Relaxed crystal structures

Hg2GeSiP4 (I-4), relaxed in HSE06:
{"group": "I-4", "cell": {"a": 5.686, "c": 10.753}, "sites": [["Hg", "2a", 0, 0, 0], ["Hg", "2c", 0, 0.5, 0.25], ["Ge", "2b", 0, 0, 0.5], ["Si", "2d", 0, 0.5, 0.75], ["P", "8g", 0.2125, 0.2561, 0.6279]]}

IrGeP (Pmn21), relaxed in HSE06:
{"group": "Pmn2_1", "cell": {"a": 2.877, "b": 5.378, "c": 6.085}, "sites": [["Ir", "2a", 0, 0.7266, 0], ["Ge", "2a", 0, 0.9095, 0.3717], ["P", "2a", 0, 0.5818, 0.6322]]}

OsIrGeP3 (Pm), relaxed in HSE06:
{"group": "Pm", "cell": {"a": 5.218, "b": 2.897, "c": 5.998, "beta": 88.43}, "sites": [["Os", "1a", 0.74, 0, 0], ["Ir", "1b", 0.2625, 0.5, 0.5193], ["Ge", "1a", 0.907, 0, 0.3759], ["P", "1a", 0.5812, 0, 0.6426], ["P", "1b", 0.0821, 0.5, 0.8873], ["P", "1b", 0.4117, 0.5, 0.1374]]}

Pt2GeP2S (P21), relaxed in HSE06:
{"group": "P2_1", "cell": {"a": 5.782, "b": 5.775, "c": 5.789, "beta": 91.29}, "sites": [["Pt", "2a", 0.001, 0, 0.7496], ["Pt", "2a", 0.4986, -0.0021, 0.2528], ["Ge", "2a", 0.3842, 0.3854, 0.1319], ["S", "2a", 0.6146, 0.6122, 0.3653], ["P", "2a", 0.1092, 0.6089, 0.6426], ["P", "2a", 0.8909, 0.3886, 0.8606]]}

Ir2GeSiP2 (Pm), relaxed in HSE06:
{"group": "Pm", "cell": {"a": 5.323, "b": 2.857, "c": 6.043, "beta": 89.28}, "sites": [["Ir", "1a", 0.73, 0, 0], ["Ir", "1b", 0.2622, 0.5, 0.5124], ["Ge", "1a", 0.9033, 0, 0.3751], ["P", "1a", 0.575, 0, 0.6371], ["Si", "1b", 0.083, 0.5, 0.8769], ["P", "1b", 0.4059, 0.5, 0.1317]]}

Pt2GeP2S (Pc), relaxed in HSE06:
{"group": "Pc", "cell": {"a": 5.783, "b": 5.787, "c": 5.775, "beta": 91.37}, "sites": [["Pt", "2a", 0, 0.2482, 0], ["Pt", "2a", 0.4969, 0.248, 0.5003], ["Ge", "2a", 0.6159, 0.366, 0.1163], ["P", "2a", 0.1063, 0.3618, 0.3913], ["P", "2a", 0.8881, 0.1408, 0.6085], ["S", "2a", 0.385, 0.137, 0.8858]]}

Os2GeP2S (Pm), relaxed in HSE06:
{"group": "Pm", "cell": {"a": 5.172, "b": 2.937, "c": 5.976, "beta": 88.92}, "sites": [["Os", "1a", 0.745, 0, 0], ["Os", "1b", 0.2717, 0.5, 0.5223], ["Ge", "1a", 0.922, 0, 0.3692], ["S", "1a", 0.5837, 0, 0.6347], ["P", "1b", 0.09, 0.5, 0.887], ["P", "1b", 0.4177, 0.5, 0.1398]]}

Pt2GeP2S (Pm), relaxed in HSE06:
{"group": "Pm", "cell": {"a": 4.631, "b": 3.708, "c": 5.798, "beta": 88.28}, "sites": [["Pt", "1a", 0.75, 0, 0], ["Pt", "1b", 0.2558, 0.5, 0.5023], ["Ge", "1a", 0.957, 0, 0.3783], ["S", "1a", 0.5605, 0, 0.6211], ["P", "1b", 0.0606, 0.5, 0.8902], ["P", "1b", 0.4435, 0.5, 0.1142]]}

Pt2GeP2S (Pca21), relaxed in HSE06:
{"group": "Pca2_1", "cell": {"a": 5.788, "b": 11.585, "c": 5.769}, "sites": [["Pt", "4a", -0.0009, 0.1191, 0], ["Pt", "4a", 1.0015, 0.6329, -0.0035], ["Ge", "4a", 0.6154, 0.434, 0.6117], ["S", "4a", 0.3898, 0.3127, 0.3871], ["P", "4a", 0.6087, 0.9316, 0.6083], ["P", "4a", 0.3865, 0.8245, 0.3873]]}
